Relaxed structures from a DFT study of Gd in place of Hf at the 180° domain wall on (100) in polar orthorhombic (Pca21) Hf0.5Zr0.5O2

They can include metastable forms and reference structures, such as a clean host or a free molecule. Learned potentials proposed many of the starting structures, and made any amorphous part.

The defect with the wall at one place (GdHf31O128Zr32, charge -1), relaxed in r2SCAN+rVV10:
192
Lattice="5.0629 5.039 0 -5.0629 5.039 0 -0.0854 -0.0874 41.9046" pbc="T T T"
Hf -4.962 4.947 0.162
Hf 0.101 4.947 0.162
O -2.822 5.792 0.604
O 2.238 5.792 0.604
O -1.24 3.433 1.273
O -1.24 8.472 1.273
O 1.277 3.606 1.379
O 1.277 8.646 1.379
O -0.476 0.805 1.94
O -0.475 5.844 1.94
Zr -2.426 4.914 2.443
Zr 2.636 4.915 2.443
Hf 0.059 2.579 2.775
Hf 0.059 7.619 2.775
O -3.109 6.665 3.24
O 1.954 6.666 3.24
O -1.178 3.951 3.866
O 3.885 3.951 3.866
O -3.73 3.941 4
O 1.333 3.941 4
O -0.601 1.579 4.526
O -0.602 6.618 4.526
Zr -2.465 2.566 5.054
Zr -2.465 7.605 5.054
Hf 0.066 4.905 5.393
Hf 0.066 9.944 5.394
O -3.152 5.88 5.883
O 1.911 5.88 5.883
O -1.193 3.537 6.463
O -1.193 8.575 6.463
O 1.323 3.537 6.619
O 1.323 8.576 6.619
O -0.616 0.865 7.142
O -0.616 5.904 7.142
Zr -2.472 4.914 7.678
Zr 2.591 4.914 7.678
Hf 0.055 2.573 8.013
Hf 0.055 7.612 8.013
O -3.164 6.638 8.505
O 1.899 6.638 8.505
O -1.202 3.939 9.076
O 3.861 3.939 9.076
O -3.75 3.943 9.232
O 1.313 3.943 9.232
O -0.622 1.573 9.762
O -0.622 6.612 9.762
Zr -2.483 2.563 10.3
Zr -2.483 7.602 10.3
Hf 0.051 4.904 10.635
Hf 0.05 9.943 10.635
O -3.164 5.872 11.119
O 1.898 5.872 11.119
O -1.209 3.538 11.691
O -1.21 8.577 11.691
O 1.304 3.529 11.839
O 1.304 8.568 11.839
O -0.615 0.854 12.396
O -0.615 5.893 12.396
Zr -2.488 4.907 12.921
Zr 2.575 4.907 12.921
Hf 0.049 2.571 13.255
Hf 0.049 7.61 13.255
O -3.14 6.665 13.712
O 1.923 6.665 13.712
O -1.225 3.916 14.311
O 3.838 3.916 14.311
O -3.774 3.964 14.424
O 1.289 3.964 14.425
O -0.53 1.614 15.063
O -0.53 6.653 15.064
Zr -2.505 2.555 15.534
Zr 2.558 2.555 15.534
Hf 0.072 4.885 15.856
Hf 0.072 9.924 15.856
O -2.885 5.736 16.22
O 2.178 5.736 16.22
O 1.193 3.33 16.988
O -1.323 3.665 16.974
O 1.192 8.369 16.986
O -1.323 8.704 16.974
O 0.174 0.73 17.703
O 0.175 5.767 17.704
Zr -2.716 4.907 18.144
Zr 2.346 4.907 18.145
Hf -0.162 2.57 18.466
Hf -0.162 7.608 18.465
O -2.13 6.706 18.845
O 2.932 6.707 18.843
O -3.959 3.983 19.537
O 1.104 3.984 19.542
O 3.649 3.93 19.649
O -1.413 3.93 19.653
O 0.473 1.616 20.204
O 0.472 6.654 20.205
Zr 2.36 2.584 20.747
Zr 2.36 7.622 20.747
Hf -0.164 4.918 21.081
Hf 4.899 4.918 21.077
O -2.025 5.88 21.513
O 3.035 5.877 21.511
O 1.093 3.543 22.134
O 1.092 8.583 22.119
O -1.422 3.555 22.28
O -1.423 8.589 22.272
O 0.508 0.883 22.791
O 0.511 5.914 22.798
Zr -2.701 4.922 23.366
Zr 2.37 4.923 23.366
Hf -0.16 2.583 23.706
Hf -0.163 7.614 23.703
O 3.06 6.65 24.148
O -2.005 6.642 24.163
O -3.978 3.953 24.706
O 1.096 3.96 24.75
O -1.429 3.95 24.907
O 3.641 3.961 24.878
O 0.532 1.577 25.41
O 0.506 6.622 25.432
Zr -2.7 2.593 25.985
Zr 2.388 2.581 25.995
Hf -0.149 4.887 26.345
Hf 4.879 4.945 26.314
O 3.072 5.951 26.798
O -1.946 5.94 26.857
O 1.134 8.672 27.291
O 1.08 3.443 27.376
O 3.578 3.632 27.457
O -1.421 3.559 27.555
O 0.595 5.768 28.024
O 0.449 0.84 28.101
Zr -2.728 4.91 28.637
Zr 2.367 4.912 28.62
Gd -0.172 7.59 28.928
Hf -0.175 2.573 28.968
O 3.005 6.672 29.446
O -2.206 6.633 29.502
O 1.079 3.932 30.021
O -3.93 4.04 30.13
O -1.413 3.964 30.191
O 3.575 3.998 30.264
O 0.404 1.626 30.778
O 0.584 6.569 30.831
Zr -2.689 2.576 31.262
Zr 2.331 2.573 31.26
Hf -0.163 4.905 31.603
Hf 4.891 4.906 31.606
O -1.999 5.894 32.122
O 3.059 5.91 32.159
O 1.091 3.554 32.684
O 1.095 8.572 32.708
O -1.424 3.538 32.851
O -1.426 8.579 32.857
O 0.533 0.876 33.381
O 0.496 5.886 33.422
Zr -2.685 4.923 33.882
Zr 2.371 4.929 33.887
Hf -0.157 2.579 34.225
Hf -0.155 7.618 34.224
O -2.002 6.644 34.754
O 3.072 6.643 34.762
O -3.956 3.943 35.317
O 1.105 3.932 35.314
O -1.41 3.958 35.466
O 3.651 3.957 35.469
O 0.52 1.581 36.012
O 0.525 6.625 36.021
Zr -2.679 2.572 36.509
Zr 2.384 2.568 36.505
Hf -0.141 4.907 36.847
Hf 4.921 4.905 36.848
O -1.992 5.877 37.368
O 3.07 5.879 37.37
O 1.116 3.551 37.937
O 1.117 8.59 37.941
O -1.404 3.521 38.061
O -1.405 8.559 38.062
O 0.499 0.843 38.658
O 0.496 5.879 38.661
Zr -2.648 4.911 39.123
Zr 2.414 4.911 39.123
Hf -0.162 2.58 39.461
Hf -0.162 7.618 39.461
O -2.116 6.711 39.946
O 2.947 6.711 39.947
O -3.867 3.862 40.559
O 1.196 3.861 40.559
O -1.324 4.07 40.658
O 3.739 4.071 40.658
O 0.187 1.67 41.295
O 0.186 6.711 41.296
Zr -2.656 2.532 41.74
Zr 2.407 2.532 41.74

The defect with the wall at one place (GdHf31O128Zr32, charge -1), relaxed in r2SCAN+rVV10:
192
Lattice="5.0629 5.039 0 -5.0629 5.039 0 -0.0854 -0.0874 41.9046" pbc="T T T"
Hf 0.102 4.933 0.147
Hf 0.102 9.972 0.147
O -2.839 5.78 0.555
O 2.224 5.781 0.554
O -1.233 3.431 1.226
O -1.233 8.47 1.224
O 1.283 3.594 1.334
O 1.283 8.632 1.333
O -0.483 0.804 1.889
O -0.483 5.842 1.889
Zr -2.427 4.907 2.431
Zr 2.636 4.907 2.431
Hf 0.064 2.57 2.76
Hf 0.064 7.608 2.76
O -3.108 6.658 3.188
O 1.955 6.658 3.189
O -1.173 3.947 3.823
O 3.89 3.946 3.818
O -3.725 3.93 3.953
O 1.337 3.93 3.956
O -0.6 1.567 4.472
O -0.599 6.606 4.473
Zr -2.458 2.563 5.044
Zr -2.457 7.602 5.044
Hf 0.075 4.902 5.381
Hf 0.076 9.94 5.377
O -3.142 5.872 5.83
O 1.918 5.875 5.832
O -1.183 3.529 6.424
O -1.182 8.57 6.408
O 1.332 3.538 6.581
O 1.333 8.572 6.574
O -0.607 0.874 7.084
O -0.61 5.904 7.091
Zr -2.462 4.909 7.667
Zr 2.609 4.908 7.667
Hf 0.07 2.566 8.005
Hf 0.073 7.598 8.003
O -3.156 6.633 8.455
O 1.91 6.625 8.47
O -1.185 3.945 9.047
O 3.889 3.937 9.002
O -3.731 3.946 9.18
O 1.339 3.936 9.207
O -0.626 1.561 9.708
O -0.6 6.606 9.729
Zr -2.478 2.569 10.296
Zr -2.453 7.62 10.286
Hf -4.967 4.933 10.614
Hf 0.06 4.875 10.645
O -3.164 5.94 11.1
O 1.855 5.929 11.16
O -1.222 8.661 11.59
O -1.168 3.432 11.675
O -3.666 3.621 11.758
O 1.333 3.548 11.855
O -0.684 5.759 12.323
O -0.538 0.83 12.4
Zr -2.455 4.902 12.921
Zr 2.64 4.901 12.937
Gd 0.084 7.579 13.228
Hf 0.087 2.562 13.268
O -3.093 6.662 13.747
O 2.118 6.623 13.804
O -1.165 3.923 14.32
O 3.844 4.031 14.43
O 1.327 3.954 14.492
O -3.662 3.988 14.565
O -0.491 1.617 15.077
O -0.672 6.56 15.13
Zr -2.416 2.566 15.561
Zr -2.459 7.608 15.563
Hf -4.976 4.899 15.907
Hf 0.079 4.898 15.903
O 1.913 5.889 16.424
O -3.146 5.905 16.461
O -1.174 3.548 16.984
O -1.179 8.566 17.008
O 1.341 3.534 17.154
O 1.343 8.575 17.161
O -0.62 0.871 17.678
O -0.582 5.881 17.719
Zr -2.454 4.925 18.189
Zr 2.603 4.918 18.184
Hf 0.072 2.572 18.525
Hf 0.071 7.612 18.524
O -3.159 6.635 19.065
O 1.915 6.636 19.058
O -1.186 3.929 19.613
O 3.875 3.939 19.616
O -3.732 3.948 19.777
O 1.329 3.949 19.774
O -0.609 1.574 20.303
O -0.613 6.618 20.312
Zr -2.466 2.563 20.81
Zr -2.467 7.605 20.813
Hf -5.001 4.904 21.148
Hf 0.061 4.906 21.146
O -3.159 5.883 21.676
O 1.903 5.881 21.674
O -1.195 3.546 22.233
O -1.195 8.584 22.236
O 1.32 3.532 22.39
O 1.321 8.57 22.391
O -0.617 0.867 22.927
O -0.614 5.903 22.93
Zr -2.476 4.918 23.433
Zr 2.586 4.919 23.433
Hf 0.056 2.578 23.771
Hf 0.056 7.617 23.771
O -3.159 6.646 24.287
O 1.904 6.646 24.287
O -1.204 3.938 24.853
O 3.859 3.939 24.853
O -3.752 3.955 24.997
O 1.311 3.955 24.997
O -0.608 1.589 25.564
O -0.608 6.628 25.564
Zr -2.482 2.57 26.054
Zr 2.581 2.57 26.054
Hf -5.01 4.904 26.391
Hf 0.053 4.904 26.391
O -3.136 5.854 26.879
O 1.927 5.854 26.879
O -1.219 3.563 27.474
O -1.219 8.602 27.475
O 1.295 3.511 27.582
O 1.295 8.55 27.582
O -0.525 0.822 28.231
O -0.524 5.861 28.231
Zr -2.498 4.924 28.666
Zr 2.564 4.924 28.666
Hf 0.073 2.593 28.993
Hf 0.073 7.632 28.993
O -2.876 6.782 29.384
O 2.186 6.782 29.384
O -1.315 3.817 30.137
O 3.748 3.817 30.137
O -3.861 4.15 30.145
O 1.202 4.15 30.146
O 0.182 1.716 30.867
O 0.182 6.755 30.868
Zr -2.711 2.576 31.278
Zr 2.352 2.576 31.278
Hf -0.153 4.912 31.601
Hf 4.91 4.912 31.601
O -2.124 5.816 32.01
O 2.939 5.816 32.01
O 1.116 3.501 32.699
O 1.116 8.539 32.699
O -1.402 3.548 32.81
O -1.402 8.587 32.81
O 0.478 0.823 33.373
O 0.478 5.862 33.373
Zr -2.689 4.901 33.878
Zr 2.374 4.901 33.878
Hf -0.151 2.567 34.213
Hf -0.151 7.606 34.213
O -2.017 6.644 34.676
O 3.046 6.644 34.676
O -3.953 3.936 35.286
O 1.11 3.936 35.286
O -1.406 3.937 35.425
O 3.657 3.937 35.425
O 0.514 1.575 35.971
O 0.514 6.614 35.971
Zr -2.679 2.56 36.495
Zr 2.384 2.559 36.495
Hf -0.141 4.896 36.836
Hf 4.922 4.896 36.836
O -2.001 5.861 37.309
O 3.062 5.861 37.309
O 1.119 3.534 37.896
O 1.119 8.573 37.896
O -1.403 3.513 38.018
O -1.403 8.552 38.017
O 0.49 0.829 38.612
O 0.49 5.868 38.612
Zr -2.649 4.898 39.112
Zr 2.414 4.897 39.112
Hf -0.167 2.567 39.445
Hf -0.167 7.606 39.445
O -2.13 6.706 39.891
O 2.933 6.706 39.891
O -3.864 3.845 40.516
O 1.199 3.845 40.516
O -1.32 4.063 40.61
O 3.743 4.063 40.609
O 0.158 1.656 41.25
O 0.158 6.695 41.251
Zr -2.65 2.518 41.729
Zr 2.413 2.518 41.729

The defect with the wall at one place (GdHf31O128Zr32, charge -1), relaxed in r2SCAN+rVV10:
192
Lattice="5.0629 5.039 0 -5.0629 5.039 0 -0.0854 -0.0874 41.9046" pbc="T T T"
Hf -4.96 4.944 0.158
Hf 0.103 4.944 0.158
O -2.827 5.789 0.589
O 2.236 5.789 0.589
O -1.237 3.434 1.258
O -1.237 8.472 1.258
O 1.279 3.604 1.365
O 1.279 8.643 1.365
O -0.478 0.806 1.924
O -0.478 5.845 1.924
Zr -2.426 4.913 2.441
Zr 2.637 4.913 2.441
Hf 0.061 2.577 2.771
Hf 0.061 7.616 2.771
O -3.109 6.664 3.223
O 1.954 6.664 3.223
O -1.177 3.95 3.852
O 3.886 3.95 3.852
O -3.729 3.938 3.985
O 1.333 3.938 3.985
O -0.601 1.576 4.509
O -0.601 6.614 4.509
Zr -2.463 2.565 5.052
Zr -2.463 7.603 5.052
Hf 0.068 4.903 5.39
Hf 0.068 9.942 5.39
O -3.15 5.877 5.866
O 1.913 5.877 5.866
O -1.191 3.533 6.449
O -1.191 8.572 6.449
O 1.324 3.536 6.605
O 1.324 8.575 6.605
O -0.614 0.864 7.125
O -0.614 5.903 7.125
Zr -2.47 4.911 7.676
Zr 2.593 4.911 7.676
Hf 0.058 2.569 8.01
Hf 0.058 7.608 8.01
O -3.161 6.636 8.488
O 1.902 6.636 8.488
O -1.2 3.937 9.062
O 3.863 3.937 9.062
O -3.748 3.939 9.219
O 1.315 3.939 9.219
O -0.62 1.569 9.745
O -0.62 6.608 9.745
Zr -2.481 2.561 10.298
Zr -2.481 7.6 10.299
Hf 0.054 4.902 10.633
Hf 0.054 9.941 10.632
O -3.161 5.869 11.102
O 1.903 5.869 11.102
O -1.206 3.534 11.678
O -1.207 8.573 11.678
O 1.307 3.529 11.827
O 1.307 8.566 11.826
O -0.612 0.853 12.379
O -0.611 5.891 12.38
Zr -2.485 4.904 12.92
Zr 2.578 4.904 12.92
Hf 0.053 2.567 13.253
Hf 0.052 7.606 13.253
O -3.134 6.663 13.696
O 1.926 6.663 13.697
O -1.222 3.915 14.298
O 3.84 3.913 14.297
O -3.771 3.962 14.411
O 1.292 3.959 14.415
O -0.525 1.61 15.046
O -0.526 6.647 15.05
Zr -2.501 2.554 15.531
Zr 2.561 2.553 15.534
Hf 0.081 4.884 15.856
Hf 0.073 9.92 15.854
O -2.884 5.735 16.207
O 2.186 5.731 16.202
O 1.196 3.329 16.983
O -1.318 3.667 16.963
O 1.194 8.366 16.967
O -1.319 8.697 16.96
O 0.17 0.739 17.685
O 0.191 5.766 17.696
Zr -2.717 4.905 18.14
Zr 2.351 4.91 18.143
Hf -0.161 2.572 18.468
Hf -0.158 7.603 18.469
O -2.121 6.697 18.841
O 2.932 6.713 18.825
O -3.969 3.985 19.501
O 1.108 3.989 19.545
O -1.419 3.935 19.648
O 3.65 3.944 19.621
O 0.483 1.614 20.195
O 0.458 6.66 20.221
Zr 2.376 2.588 20.747
Zr 2.353 7.642 20.74
Hf -0.154 4.887 21.1
Hf 4.876 4.941 21.068
O 3.04 5.935 21.517
O -1.98 5.923 21.58
O 1.081 3.441 22.144
O 1.132 8.67 22.06
O 3.575 3.631 22.205
O -1.423 3.557 22.301
O 0.571 5.759 22.789
O 0.427 0.834 22.858
Zr -2.735 4.911 23.387
Zr 2.358 4.911 23.369
Hf -0.18 2.575 23.721
Gd -0.176 7.595 23.683
O -2.22 6.641 24.244
O 2.988 6.678 24.188
O 1.074 3.937 24.779
O -3.935 4.046 24.886
O -1.42 3.966 24.939
O 3.568 4.001 25.014
O 0.393 1.631 25.53
O 0.573 6.575 25.586
Zr -2.698 2.579 26.012
Zr 2.323 2.576 26.01
Hf -0.171 4.907 26.354
Hf 4.883 4.909 26.358
O -2.009 5.896 26.871
O 3.05 5.913 26.91
O 1.082 3.555 27.436
O 1.087 8.573 27.459
O -1.433 3.543 27.603
O -1.435 8.583 27.61
O 0.525 0.878 28.129
O 0.487 5.887 28.171
Zr -2.695 4.925 28.633
Zr 2.36 4.932 28.639
Hf -0.165 2.58 28.975
Hf -0.163 7.619 28.974
O -2.008 6.643 29.507
O 3.066 6.642 29.515
O -3.967 3.946 30.066
O 1.094 3.935 30.064
O -1.421 3.955 30.224
O 3.64 3.954 30.228
O 0.517 1.58 30.752
O 0.522 6.624 30.761
Zr -2.688 2.572 31.264
Zr 2.374 2.568 31.26
Hf -0.152 4.912 31.596
Hf 4.91 4.91 31.598
O -1.992 5.887 32.125
O 3.07 5.89 32.128
O 1.103 3.55 32.682
O 1.104 8.589 32.686
O -1.412 3.538 32.843
O -1.413 8.576 32.844
O 0.53 0.873 33.373
O 0.527 5.909 33.376
Zr -2.678 4.922 33.884
Zr 2.385 4.922 33.884
Hf -0.145 2.58 34.221
Hf -0.146 7.619 34.221
O -1.987 6.644 34.741
O 3.076 6.644 34.742
O -3.95 3.941 35.303
O 1.113 3.94 35.302
O -1.403 3.956 35.455
O 3.66 3.956 35.456
O 0.531 1.581 35.998
O 0.532 6.621 35.999
Zr -2.672 2.57 36.504
Zr 2.391 2.57 36.504
Hf -0.136 4.907 36.845
Hf 4.927 4.907 36.845
O -1.987 5.877 37.354
O 3.076 5.878 37.354
O 1.122 3.55 37.923
O 1.122 8.589 37.924
O -1.399 3.522 38.048
O -1.399 8.561 38.048
O 0.502 0.842 38.644
O 0.501 5.881 38.644
Zr -2.644 4.909 39.121
Zr 2.418 4.909 39.121
Hf -0.16 2.578 39.457
Hf -0.16 7.617 39.457
O -2.116 6.712 39.931
O 2.947 6.712 39.931
O -3.863 3.859 40.545
O 1.199 3.859 40.545
O -1.32 4.071 40.643
O 3.743 4.071 40.643
O 0.181 1.668 41.281
O 0.181 6.707 41.281
Zr -2.653 2.529 41.737
Zr 2.41 2.529 41.737

The defect with the wall at one place (GdHf31O128Zr32, charge -1), relaxed in r2SCAN+rVV10:
192
Lattice="5.0629 5.039 0 -5.0629 5.039 0 -0.0854 -0.0874 41.9046" pbc="T T T"
Hf -4.961 4.945 0.158
Hf 0.102 4.945 0.158
O -2.827 5.792 0.588
O 2.236 5.792 0.588
O -1.237 3.438 1.258
O -1.237 8.477 1.258
O 1.28 3.607 1.365
O 1.28 8.646 1.365
O -0.477 0.81 1.924
O -0.477 5.849 1.924
Zr -2.426 4.918 2.441
Zr 2.636 4.918 2.441
Hf 0.061 2.582 2.771
Hf 0.061 7.621 2.771
O -3.109 6.67 3.224
O 1.954 6.67 3.223
O -1.177 3.957 3.852
O 3.886 3.957 3.852
O -3.729 3.944 3.986
O 1.333 3.944 3.986
O -0.602 1.583 4.509
O -0.602 6.622 4.508
Zr -2.463 2.573 5.052
Zr -2.463 7.612 5.052
Hf 0.068 4.912 5.39
Hf 0.068 9.951 5.39
O -3.151 5.887 5.867
O 1.912 5.887 5.867
O -1.191 3.543 6.449
O -1.191 8.582 6.449
O 1.325 3.547 6.606
O 1.325 8.586 6.606
O -0.615 0.875 7.123
O -0.615 5.914 7.123
Zr -2.47 4.923 7.677
Zr 2.593 4.923 7.677
Hf 0.058 2.58 8.01
Hf 0.058 7.619 8.01
O -3.163 6.646 8.49
O 1.899 6.646 8.49
O -1.199 3.95 9.062
O 3.864 3.95 9.062
O -3.747 3.95 9.223
O 1.316 3.949 9.223
O -0.626 1.58 9.739
O -0.626 6.619 9.739
Zr -2.479 2.575 10.3
Zr 2.583 2.575 10.3
Hf 0.052 4.918 10.633
Hf 0.051 9.957 10.632
O -3.17 5.89 11.107
O 1.893 5.889 11.107
O -1.206 3.55 11.679
O -1.206 8.589 11.678
O 1.309 3.549 11.839
O 1.308 8.587 11.837
O -0.628 0.88 12.361
O -0.627 5.919 12.361
Zr -2.487 4.925 12.922
Zr 2.576 4.926 12.923
Hf 0.049 2.583 13.257
Hf 0.048 7.623 13.255
O -3.165 6.658 13.72
O 1.894 6.657 13.719
O -1.212 3.953 14.296
O 3.851 3.952 14.296
O -3.762 3.96 14.444
O 1.302 3.956 14.448
O -0.617 1.593 14.994
O -0.618 6.632 14.997
Zr -2.49 2.583 15.543
Zr 2.575 2.584 15.545
Hf 0.05 4.922 15.877
Hf 0.046 9.957 15.877
O -3.143 5.865 16.316
O 1.928 5.86 16.31
O -1.224 3.571 16.916
O -1.226 8.613 16.916
O 1.291 3.53 17.04
O 1.285 8.56 17.025
O -0.537 0.85 17.665
O -0.521 5.874 17.668
Zr -2.505 4.929 18.148
Zr 2.555 4.939 18.158
Hf 0.085 2.604 18.481
Hf 0.072 7.641 18.489
O -2.87 6.788 18.826
O 2.152 6.791 18.827
O -1.323 3.82 19.58
O 3.744 3.844 19.568
O -3.877 4.17 19.569
O 1.199 4.156 19.614
O 0.186 1.722 20.315
O 0.148 6.76 20.342
Zr 2.366 2.577 20.771
Zr 2.356 7.645 20.759
Hf -0.155 4.89 21.107
Hf 4.885 4.934 21.083
O -2.107 5.841 21.523
O 2.926 5.873 21.47
O 1.147 8.628 22.091
O 1.105 3.406 22.178
O 3.589 3.626 22.197
O -1.406 3.544 22.291
O 0.511 5.702 22.832
O 0.388 0.789 22.887
Zr -2.734 4.885 23.393
Zr 2.347 4.889 23.37
Hf -0.177 2.557 23.724
Gd -0.172 7.583 23.688
O -2.238 6.635 24.221
O 2.966 6.672 24.169
O 1.075 3.921 24.795
O -1.418 3.947 24.936
O -3.933 4.032 24.898
O 3.568 3.985 25.01
O 0.385 1.617 25.536
O 0.566 6.564 25.595
Zr 2.322 2.56 26.009
Zr 2.364 7.601 26.013
Hf -0.169 4.889 26.356
Hf 4.883 4.891 26.361
O -2.014 5.877 26.863
O 3.045 5.894 26.906
O 1.085 3.536 27.44
O 1.089 8.555 27.464
O -1.431 3.527 27.602
O -1.433 8.567 27.608
O 0.522 0.86 28.131
O 0.484 5.868 28.174
Zr -2.694 4.91 28.633
Zr 2.361 4.916 28.64
Hf -0.163 2.566 28.976
Hf -0.162 7.604 28.975
O -2.01 6.63 29.505
O 3.065 6.629 29.514
O -3.966 3.935 30.067
O 1.095 3.923 30.065
O -1.42 3.942 30.224
O 3.642 3.94 30.227
O 0.517 1.569 30.753
O 0.522 6.613 30.762
Zr -2.687 2.561 31.263
Zr 2.374 2.557 31.26
Hf -0.151 4.9 31.596
Hf 4.91 4.898 31.598
O -1.992 5.877 32.124
O 3.07 5.879 32.127
O 1.105 3.54 32.683
O 1.105 8.579 32.687
O -1.411 3.528 32.842
O -1.412 8.566 32.843
O 0.53 0.863 33.373
O 0.527 5.9 33.376
Zr -2.677 4.914 33.884
Zr 2.385 4.914 33.884
Hf -0.145 2.572 34.221
Hf -0.145 7.611 34.221
O -1.987 6.637 34.741
O 3.076 6.636 34.741
O -3.95 3.935 35.303
O 1.113 3.934 35.302
O -1.403 3.949 35.455
O 3.66 3.949 35.455
O 0.532 1.575 35.999
O 0.532 6.615 35.999
Zr -2.672 2.565 36.504
Zr 2.391 2.565 36.504
Hf -0.136 4.902 36.845
Hf 4.927 4.902 36.845
O -1.987 5.873 37.353
O 3.076 5.873 37.354
O 1.122 3.546 37.924
O 1.122 8.585 37.924
O -1.4 3.518 38.048
O -1.4 8.557 38.048
O 0.5 0.839 38.644
O 0.5 5.878 38.644
Zr -2.645 4.908 39.121
Zr 2.418 4.908 39.121
Hf -0.161 2.576 39.457
Hf -0.161 7.615 39.457
O -2.118 6.711 39.93
O 2.945 6.711 39.93
O -3.864 3.858 40.545
O 1.199 3.858 40.545
O -1.321 4.07 40.643
O 3.742 4.07 40.643
O 0.178 1.669 41.282
O 0.178 6.708 41.282
Zr -2.652 2.531 41.737
Zr 2.411 2.531 41.737

The defect with the wall at one place (GdHf31O128Zr32, charge -1), relaxed in r2SCAN+rVV10:
192
Lattice="5.0629 5.039 0 -5.0629 5.039 0 -0.0854 -0.0874 41.9046" pbc="T T T"
Hf -4.957 4.943 0.158
Hf 0.106 4.943 0.158
O -2.825 5.789 0.588
O 2.238 5.789 0.588
O -1.234 3.435 1.258
O -1.233 8.474 1.258
O 1.283 3.603 1.365
O 1.283 8.642 1.365
O -0.475 0.806 1.924
O -0.475 5.846 1.923
Zr -2.424 4.914 2.441
Zr 2.639 4.914 2.441
Hf 0.064 2.578 2.771
Hf 0.064 7.617 2.771
O -3.106 6.665 3.223
O 1.957 6.665 3.223
O -1.174 3.953 3.851
O 3.889 3.953 3.851
O -3.727 3.94 3.986
O 1.336 3.94 3.986
O -0.6 1.578 4.508
O -0.6 6.617 4.508
Zr -2.461 2.568 5.052
Zr -2.461 7.607 5.052
Hf 0.07 4.907 5.39
Hf 0.07 9.946 5.39
O -3.15 5.882 5.867
O 1.913 5.882 5.867
O -1.189 3.538 6.449
O -1.19 8.577 6.449
O 1.327 3.542 6.607
O 1.327 8.581 6.607
O -0.615 0.87 7.122
O -0.615 5.909 7.122
Zr -2.469 4.918 7.677
Zr 2.594 4.918 7.677
Hf 0.058 2.575 8.01
Hf 0.058 7.614 8.01
O -3.165 6.639 8.491
O 1.898 6.639 8.491
O -1.199 3.944 9.062
O 3.864 3.944 9.062
O -3.746 3.943 9.225
O 1.317 3.943 9.225
O -0.629 1.573 9.737
O -0.629 6.612 9.737
Zr -2.48 2.568 10.301
Zr -2.48 7.607 10.301
Hf 0.05 4.912 10.632
Hf 0.05 9.951 10.632
O -3.175 5.886 11.11
O 1.888 5.886 11.109
O -1.208 3.544 11.678
O -1.208 8.583 11.678
O 1.307 3.545 11.843
O 1.307 8.583 11.842
O -0.637 0.877 12.354
O -0.636 5.915 12.355
Zr -2.489 4.919 12.925
Zr 2.574 4.92 12.924
Hf 0.041 2.576 13.256
Hf 0.042 7.614 13.256
O -3.18 6.644 13.725
O 1.882 6.644 13.725
O -1.216 3.946 14.297
O 3.847 3.945 14.295
O -3.764 3.947 14.456
O 1.297 3.946 14.459
O -0.639 1.575 14.976
O -0.639 6.613 14.98
Zr -2.496 2.571 15.547
Zr 2.565 2.574 15.546
Hf 0.039 4.914 15.882
Hf 0.037 9.953 15.878
O -3.177 5.881 16.34
O 1.885 5.876 16.334
O -1.223 3.547 16.917
O -1.223 8.585 16.91
O 1.29 3.538 17.071
O 1.29 8.577 17.06
O -0.625 0.871 17.61
O -0.627 5.907 17.623
Zr -2.503 4.918 18.163
Zr 2.563 4.913 18.168
Hf 0.038 2.578 18.51
Hf 0.044 7.618 18.5
O -3.149 6.674 18.948
O 1.92 6.676 18.921
O -1.24 3.929 19.537
O 3.833 3.929 19.519
O -3.784 3.992 19.634
O 1.274 3.98 19.666
O -0.553 1.608 20.287
O -0.495 6.692 20.327
Zr -2.535 2.566 20.768
Zr 2.566 2.587 20.779
Hf -4.977 4.906 21.11
Hf 0.028 4.877 21.122
O -2.769 5.764 21.483
O 2.038 5.805 21.497
O 3.67 3.811 22.145
O 1.197 3.293 22.227
O -1.324 3.554 22.215
O 1.235 8.477 22.162
O 0.215 0.735 22.963
O 0.085 5.535 23.026
Zr -2.682 4.881 23.404
Zr 2.265 4.904 23.404
Hf -0.157 2.553 23.726
Gd -0.173 7.605 23.701
O 2.883 6.702 24.118
O -2.312 6.684 24.186
O 1.085 3.937 24.838
O -1.407 3.917 24.944
O -3.909 4.067 24.91
O 3.573 3.988 25.003
O 0.357 1.642 25.557
O 0.545 6.594 25.614
Zr 2.322 2.568 26.016
Zr 2.36 7.61 26.017
Hf -0.17 4.896 26.359
Hf 4.885 4.9 26.354
O -2.024 5.872 26.849
O 3.031 5.891 26.893
O 1.086 3.539 27.451
O 1.091 8.56 27.468
O -1.431 3.534 27.606
O -1.432 8.571 27.606
O 0.517 0.861 28.135
O 0.479 5.869 28.178
Zr -2.697 4.914 28.634
Zr 2.362 4.919 28.639
Hf -0.162 2.571 28.977
Hf -0.16 7.61 28.974
O -2.012 6.636 29.499
O 3.062 6.634 29.51
O -3.963 3.939 30.069
O 1.098 3.929 30.069
O -1.419 3.945 30.225
O 3.644 3.944 30.226
O 0.517 1.573 30.755
O 0.52 6.618 30.764
Zr -2.686 2.563 31.263
Zr 2.376 2.559 31.26
Hf -0.149 4.903 31.596
Hf 4.913 4.901 31.598
O -1.992 5.878 32.123
O 3.071 5.88 32.126
O 1.107 3.541 32.684
O 1.107 8.58 32.687
O -1.409 3.529 32.842
O -1.41 8.567 32.843
O 0.531 0.864 33.374
O 0.529 5.901 33.376
Zr -2.675 4.915 33.884
Zr 2.388 4.914 33.883
Hf -0.142 2.573 34.221
Hf -0.142 7.612 34.221
O -1.985 6.637 34.74
O 3.078 6.637 34.741
O -3.947 3.935 35.303
O 1.116 3.934 35.303
O -1.4 3.949 35.455
O 3.663 3.949 35.455
O 0.534 1.575 35.999
O 0.534 6.615 35.999
Zr -2.669 2.564 36.504
Zr 2.394 2.564 36.504
Hf -0.133 4.902 36.845
Hf -0.133 9.94 36.845
O -1.985 5.872 37.353
O 3.078 5.872 37.353
O 1.125 3.545 37.924
O 1.125 8.584 37.924
O -1.397 3.517 38.048
O -1.397 8.556 38.048
O 0.503 0.838 38.644
O 0.503 5.876 38.645
Zr -2.642 4.906 39.12
Zr 2.421 4.906 39.12
Hf -0.158 2.574 39.457
Hf -0.158 7.613 39.457
O -2.115 6.709 39.93
O 2.948 6.709 39.93
O -3.861 3.856 40.545
O 1.202 3.856 40.545
O -1.317 4.068 40.642
O 3.746 4.068 40.642
O 0.181 1.667 41.282
O 0.181 6.705 41.282
Zr -2.649 2.528 41.737
Zr 2.414 2.528 41.737
